Relaxed crystal structures

GdOF (I4/m), relaxed in r2SCAN:
{"group": "I4/m", "cell": {"a": 11.774, "c": 3.623}, "sites": [["Gd", "8h", 0.3459, 0.1375, 0], ["O", "8h", 0.5297, 0.1634, 0], ["F", "8h", 0.1676, 0.2274, 0]]}

GdOF (C2/m), relaxed in r2SCAN:
{"group": "C2/m", "cell": {"a": 14.611, "b": 4.263, "c": 7.575, "beta": 106.15}, "sites": [["Gd", "4i", 0.206, 0, 0.3071], ["Gd", "4i", 0.1078, 0, 0.7224], ["O", "4i", 0.2467, 0, 0.6289], ["O", "4i", 0.3464, 0, 0.2485], ["F", "4i", 0.0567, 0, 0.3896], ["F", "4i", 0.1113, 0, 1.0187]]}

GdOF (P63/m), relaxed in r2SCAN:
{"group": "P6_3/m", "cell": {"a": 9.587, "c": 3.858}, "sites": [["Gd", "6h", 0.3606, 0.0714, 0.25], ["O", "6h", 0.1453, 0.8354, 0.25], ["F", "6h", 0.6143, 0.1034, 0.25]]}

GdOF (Cmcm), relaxed in r2SCAN:
{"group": "Cmcm", "cell": {"a": 4.19, "b": 11.79, "c": 3.953}, "sites": [["Gd", "4c", 0, 0.1554, 0.25], ["O", "4c", 0, 0.7202, 0.25], ["F", "4c", 0, 0.9459, 0.25]]}

GdOF (Cm), relaxed in r2SCAN:
{"group": "Cm", "cell": {"a": 18.914, "b": 3.706, "c": 11.904, "beta": 120.99}, "sites": [["Gd", "2a", 0.8889, 0, 0.3333], ["Gd", "2a", 0.3456, 0, 0.054], ["Gd", "2a", 0.7773, 0, 0.7449], ["Gd", "2a", 0.2528, 0, 0.4507], ["Gd", "2a", 0.1049, 0, 0.7192], ["Gd", "2a", 0.5745, 0, 0.4365], ["O", "2a", 0.4366, 0, 0.2777], ["O", "2a", 0.8114, 0, 0.1161], ["O", "2a", 0.2494, 0, 0.8326], ["O", "2a", 0.7207, 0, 0.5178], ["O", "2a", 0.6432, 0, 0.6544], ["O", "2a", 0.0272, 0, 0.4936], ["F", "2a", 0.3761, 0, 0.4556], ["F", "2a", 0.8873, 0, 0.9652], ["F", "2a", 0.3312, 0, 0.6813], ["F", "2a", 0.7608, 0, 0.3289], ["F", "2a", 0.5637, 0, 0.7867], ["F", "2a", 0.1089, 0, 0.3405]]}
